Relaxed structures: Pmmn Ag3Sn(001) on R-3m CuAlO2(01-12)

3 cells of Ag3Sn(001) on 5 of CuAlO2(01-12), with [010] along [01-1-1]; the film is strained by −0.8% and −2.3% in the plane and +2.2% along its normal. The learned potential PET-MAD placed the film on the substrate, for up to three pairs of terminations. DFT then relaxed up to 6 Å on each side of the interface, with the rest of the substrate held and the rest of the film rigid, and the same atoms of each slab alone.

The interface (54 Ag, 40 Al, 40 Cu, 80 O and 18 Sn atoms), relaxed in r2SCAN+rVV10:
232
Lattice="0 5.8806 0 -14.1716 0 0 0 0 48" pbc="T T F"
O -12.755 2.818 7.154
O -9.921 2.818 7.154
O -7.087 2.818 7.154
O -4.253 2.818 7.154
O -1.418 2.818 7.154
Cu -12.754 1.032 7.642
Cu -9.92 1.032 7.642
Cu -7.086 1.032 7.642
Cu -4.251 1.032 7.642
Cu -1.417 1.032 7.642
Al -11.338 3.791 7.719
Al -8.504 3.791 7.719
Al -5.669 3.791 7.719
Al -2.835 3.791 7.719
Al -0.001 3.791 7.719
O -12.755 5.087 8.063
O -9.921 5.087 8.063
O -7.087 5.087 8.063
O -4.252 5.087 8.063
O -1.418 5.087 8.063
O -11.338 3.541 9.552
O -8.504 3.541 9.552
O -5.67 3.541 9.552
O -2.835 3.541 9.552
O -0.001 3.541 9.552
Cu -11.336 1.752 10.023
Cu -8.502 1.752 10.023
Cu -5.668 1.752 10.023
Cu -2.833 1.752 10.023
Cu 0.001 1.752 10.023
Al -12.755 4.711 9.993
Al -9.921 4.711 9.993
Al -7.087 4.711 9.993
Al -4.253 4.711 9.993
Al -1.418 4.711 9.993
O -11.338 5.853 10.501
O -8.503 5.853 10.501
O -5.669 5.853 10.501
O -2.835 5.853 10.501
O 0 5.853 10.501
O -12.755 4.255 11.849
O -9.92 4.255 11.849
O -7.086 4.255 11.849
O -4.252 4.255 11.849
O -1.417 4.255 11.849
Cu -12.754 2.466 12.359
Cu -9.92 2.466 12.359
Cu -7.086 2.466 12.359
Cu -4.252 2.466 12.359
Cu -1.417 2.466 12.359
Al -11.337 5.406 12.359
Al -8.503 5.406 12.359
Al -5.669 5.406 12.359
Al -2.834 5.406 12.359
Al 0 5.406 12.359
O -12.754 0.677 12.877
O -9.92 0.677 12.877
O -7.086 0.677 12.877
O -4.252 0.677 12.877
O -1.417 0.677 12.877
O -11.337 4.937 14.198
O -8.503 4.937 14.198
O -5.669 4.937 14.198
O -2.834 4.937 14.198
O 0 4.937 14.198
Al -12.754 0.208 14.717
Al -9.92 0.208 14.717
Al -7.086 0.208 14.717
Al -4.252 0.208 14.717
Al -1.417 0.208 14.717
Cu -11.337 3.148 14.717
Cu -8.503 3.148 14.717
Cu -5.669 3.148 14.717
Cu -2.834 3.148 14.717
Cu 0 3.148 14.717
O -11.337 1.36 15.235
O -8.503 1.36 15.235
O -5.669 1.36 15.235
O -2.834 1.36 15.235
O 0 1.36 15.235
O -12.754 5.62 16.556
O -9.92 5.62 16.556
O -7.086 5.62 16.556
O -4.252 5.62 16.556
O -1.417 5.62 16.556
Al -11.337 0.891 17.074
Al -8.503 0.891 17.074
Al -5.669 0.891 17.074
Al -2.834 0.891 17.074
Al 0 0.891 17.074
Cu -12.754 3.832 17.074
Cu -9.92 3.832 17.074
Cu -7.086 3.832 17.074
Cu -4.252 3.832 17.074
Cu -1.417 3.832 17.074
O -12.754 2.043 17.593
O -9.92 2.043 17.593
O -7.086 2.043 17.593
O -4.252 2.043 17.593
O -1.417 2.043 17.593
O -11.337 0.422 18.914
O -8.503 0.422 18.914
O -5.669 0.422 18.914
O -2.834 0.422 18.914
O 0 0.422 18.914
Al -12.754 1.574 19.432
Al -9.92 1.574 19.432
Al -7.086 1.574 19.432
Al -4.252 1.574 19.432
Al -1.417 1.574 19.432
Cu -11.337 4.515 19.432
Cu -8.503 4.515 19.432
Cu -5.669 4.515 19.432
Cu -2.834 4.515 19.432
Cu 0 4.515 19.432
O -11.336 2.727 19.944
O -8.504 2.726 19.945
O -5.668 2.728 19.944
O -2.834 2.726 19.945
O -0.001 2.728 19.944
O -12.755 1.126 21.284
O -9.92 1.117 21.288
O -7.084 1.124 21.286
O -4.253 1.122 21.287
O -1.416 1.119 21.288
Al -11.337 2.268 21.79
Al -8.503 2.262 21.793
Al -5.669 2.274 21.788
Al -2.834 2.261 21.794
Al 0 2.272 21.789
Cu -12.754 5.231 21.772
Cu -9.918 5.216 21.777
Cu -7.089 5.226 21.771
Cu -4.247 5.223 21.772
Cu -1.42 5.218 21.776
O -12.753 3.448 22.25
O -9.918 3.429 22.263
O -7.09 3.442 22.251
O -4.246 3.438 22.253
O -1.421 3.431 22.26
O -14.158 1.869 23.668
O -11.354 1.863 23.673
O -8.49 1.853 23.689
O -5.671 1.878 23.669
O -2.841 1.851 23.696
Al -12.751 3.129 24.071
Al -9.915 3.097 24.091
Al -7.097 3.128 24.075
Al -4.239 3.124 24.077
Al -1.426 3.105 24.087
Cu -8.517 0.049 24.239
Cu -2.826 0.045 24.231
Cu -11.324 0.059 24.231
Cu -5.666 0.072 24.206
Cu -0.01 0.064 24.217
O -11.333 4.115 24.65
O -5.668 4.127 24.627
O -0.003 4.119 24.64
O -8.506 4.114 24.655
O -2.832 4.115 24.654
Sn -10.218 1.071 26.744
Sn -5.509 1.08 26.843
Sn -0.799 1.076 26.782
Ag -10.255 4 26.99
Ag -5.519 4.006 27.037
Ag -0.754 4.003 27.009
Ag -7.876 2.512 27.738
Ag -3.145 2.522 27.727
Ag -12.59 5.541 27.727
Ag -7.882 5.518 27.722
Ag -3.141 5.509 27.716
Ag -12.592 2.494 27.755
Ag -10.232 2.552 29.439
Ag -0.786 2.555 29.45
Ag -10.236 5.534 29.39
Ag -5.51 5.52 29.428
Ag -0.781 5.53 29.403
Ag -5.509 2.559 29.472
Ag -12.592 1.09 30.344
Ag -7.877 1.09 30.328
Ag -3.143 1.091 30.318
Sn -12.59 4.037 30.337
Sn -7.882 4.035 30.344
Sn -3.14 4.034 30.344
Sn -10.233 1.085 32.081
Sn -5.509 1.085 32.081
Sn -0.785 1.085 32.081
Ag -10.233 4.025 32.14
Ag -5.509 4.025 32.14
Ag -0.785 4.025 32.14
Ag -12.595 2.554 33.015
Ag -7.871 2.554 33.015
Ag -3.147 2.554 33.015
Ag -12.595 5.496 33.015
Ag -7.871 5.496 33.015
Ag -3.147 5.496 33.015
Ag -10.233 2.556 34.707
Ag -5.509 2.556 34.707
Ag -0.785 2.556 34.707
Ag -10.233 5.494 34.707
Ag -5.509 5.494 34.707
Ag -0.785 5.494 34.707
Ag -12.595 1.084 35.583
Ag -7.871 1.084 35.583
Ag -3.147 1.084 35.583
Sn -12.594 4.024 35.642
Sn -7.871 4.024 35.642
Sn -3.147 4.024 35.642
Sn -10.233 1.083 37.337
Sn -5.509 1.083 37.337
Sn -0.785 1.083 37.337
Ag -10.234 4.023 37.426
Ag -5.51 4.023 37.426
Ag -0.786 4.023 37.426
Ag -12.594 2.572 38.259
Ag -7.87 2.572 38.259
Ag -3.146 2.572 38.259
Ag -12.593 5.472 38.262
Ag -7.869 5.472 38.262
Ag -3.145 5.472 38.262
Ag -10.23 2.576 40.003
Ag -5.506 2.576 40.003
Ag -0.782 2.576 40.003
Ag -10.228 5.469 40.007
Ag -5.505 5.469 40.007
Ag -0.781 5.469 40.007
Ag -12.592 1.083 40.708
Ag -7.868 1.083 40.708
Ag -3.144 1.083 40.708
Sn -12.592 4.024 40.921
Sn -7.869 4.024 40.921
Sn -3.145 4.024 40.921

The strained slab of Pmmn Ag3Sn(001) alone (54 Ag and 18 Sn atoms), relaxed in r2SCAN+rVV10:
72
Lattice="0 5.8806 0 -14.1716 0 0 0 0 28" pbc="T T F"
Sn -10.229 1.108 6.9
Sn -5.505 1.108 6.9
Sn -0.781 1.109 6.902
Ag -10.229 4.048 7.157
Ag -5.505 4.048 7.157
Ag -0.782 4.049 7.159
Ag -12.592 2.549 7.856
Ag -7.868 2.549 7.858
Ag -3.144 2.55 7.859
Ag -12.591 5.546 7.858
Ag -7.868 5.546 7.858
Ag -3.144 5.548 7.857
Ag -10.231 2.556 9.584
Ag -5.507 2.557 9.585
Ag -0.783 2.557 9.586
Ag -10.231 5.54 9.584
Ag -5.507 5.54 9.583
Ag -0.784 5.54 9.585
Ag -12.593 1.107 10.439
Ag -7.869 1.107 10.441
Ag -3.146 1.107 10.441
Sn -12.594 4.048 10.48
Sn -7.87 4.047 10.48
Sn -3.146 4.048 10.48
Sn -10.233 1.105 12.22
Sn -5.509 1.105 12.22
Sn -0.786 1.105 12.22
Ag -10.234 4.045 12.279
Ag -5.51 4.045 12.279
Ag -0.786 4.045 12.279
Ag -12.595 2.574 13.155
Ag -7.872 2.574 13.155
Ag -3.148 2.574 13.155
Ag -12.596 5.516 13.155
Ag -7.872 5.516 13.155
Ag -3.148 5.516 13.155
Ag -10.233 2.576 14.846
Ag -5.51 2.576 14.846
Ag -0.786 2.576 14.846
Ag -10.233 5.514 14.846
Ag -5.51 5.514 14.846
Ag -0.786 5.514 14.846
Ag -12.596 1.104 15.722
Ag -7.872 1.104 15.722
Ag -3.148 1.104 15.722
Sn -12.595 4.045 15.782
Sn -7.871 4.045 15.782
Sn -3.147 4.045 15.782
Sn -10.233 1.103 17.476
Sn -5.509 1.103 17.476
Sn -0.785 1.103 17.476
Ag -10.235 4.043 17.566
Ag -5.511 4.043 17.566
Ag -0.787 4.043 17.566
Ag -12.595 2.592 18.399
Ag -7.871 2.592 18.399
Ag -3.147 2.592 18.399
Ag -12.594 5.492 18.401
Ag -7.87 5.492 18.401
Ag -3.146 5.492 18.401
Ag -10.231 2.596 20.143
Ag -5.507 2.596 20.143
Ag -0.783 2.596 20.143
Ag -10.229 5.489 20.146
Ag -5.505 5.489 20.146
Ag -0.781 5.489 20.146
Ag -12.593 1.103 20.847
Ag -7.869 1.103 20.847
Ag -3.145 1.103 20.847
Sn -12.593 4.044 21.06
Sn -7.869 4.044 21.06
Sn -3.145 4.044 21.06
